Relaxed point defects in Ba4Bi2S7 (R-3m)

Each is one defect in a periodic cell, named by the atoms that it adds and removes. Nearby atoms may have rearranged, and its site needn't be the most stable one. Unless it was free, the lattice is the bulk crystal's, which may come from another functional.

One Bi vacancy (Ba28Bi13S49, net moment 1 μB), relaxed in r2SCAN+rVV10:
90
Lattice="8.6609 7.5006 0 -19.487 -3.7503 0 -4.3305 -2.5002 23.8625" pbc="T T T"
S -19.428 -3.71 0.015
S -4.277 0.054 0.007
Ba -17.253 -2.464 1.939
Ba -12.948 -2.477 1.94
Ba -10.777 1.272 1.936
Ba -6.447 1.294 1.948
Ba -2.122 1.3 1.933
Ba 0.034 5.025 1.91
Ba 4.363 5.018 1.918
S -10.798 -1.268 3.834
S -6.497 -1.254 3.785
S -15.081 -1.233 3.848
S -8.597 2.534 3.843
S 0.086 2.548 3.817
S 6.507 6.271 3.788
S -4.287 2.565 3.882
Ba -19.465 -3.732 5.661
Ba -4.408 -0.001 5.692
Ba -12.939 0.034 5.789
Ba -8.677 -0.012 5.751
Ba -2.048 3.715 5.775
Ba 2.319 3.77 5.825
Ba -6.484 3.819 5.895
S -17.456 -2.495 7.624
S -12.783 -2.491 7.597
S -2.225 1.029 7.631
S -6.587 1.229 7.554
S -10.844 1.354 7.589
S 0.107 4.961 7.56
S 4.462 5.138 7.635
Bi -2.459 -1.042 9.246
Bi -9.037 2.197 9.318
Bi -4.39 2.248 9.307
Bi -7.008 -1.438 9.434
Bi 0.284 2.326 9.372
Bi -11.95 -1.703 9.98
S -9.054 -0.147 10.532
S -19.453 -3.779 10.649
S -14.664 -2.1 10.553
S -4.342 0.082 10.681
S -2.482 3.552 10.706
S 1.835 3.809 10.776
S -6.328 3.471 10.857
S 4.605 5.044 13.069
S -17.166 -2.464 13.202
S -8.755 -2.271 13.24
S -12.776 -2.141 13.176
S -2.001 1.163 13.204
S -10.806 1.29 13.202
S -6.499 1.3 13.198
Bi -21.538 -5.042 14.393
Bi -6.735 -1.085 14.444
Bi -14.889 -0.988 14.389
Bi -10.77 -1.061 14.483
Bi -4.027 2.329 14.52
Bi 0.212 2.403 14.505
Bi -8.375 2.716 14.492
S -15.09 -3.75 16.211
S -19.344 -3.536 16.244
S -4.262 0.23 16.2
S -2.165 3.661 16.208
S 2.164 3.81 16.211
S -8.422 0.035 16.286
S -13.05 0.08 16.333
Ba -12.949 -2.469 18.099
Ba -8.649 -2.496 18.103
Ba -17.203 -2.4 18.135
Ba -10.748 1.331 18.057
Ba 4.309 5.123 18.097
Ba -6.406 1.341 18.195
Ba -2.078 1.295 18.174
S -21.594 -4.979 19.989
S -15.082 -1.156 20.019
S -10.784 -1.175 19.965
S -6.481 -1.208 20.033
S -8.627 2.564 20.014
S -4.251 2.566 20.069
S 0.075 2.556 20.055
Ba -8.629 0.048 21.946
Ba -12.934 0.05 21.947
Ba -19.438 -3.71 21.956
Ba -15.107 -3.688 21.963
Ba -4.281 0.03 21.962
Ba -2.101 3.818 21.967
Ba 2.225 3.801 21.976
S -6.459 1.287 23.831
S -2.123 1.286 23.836
S -17.273 -2.467 23.86
S -12.939 -2.448 23.857
S -10.777 1.287 23.856
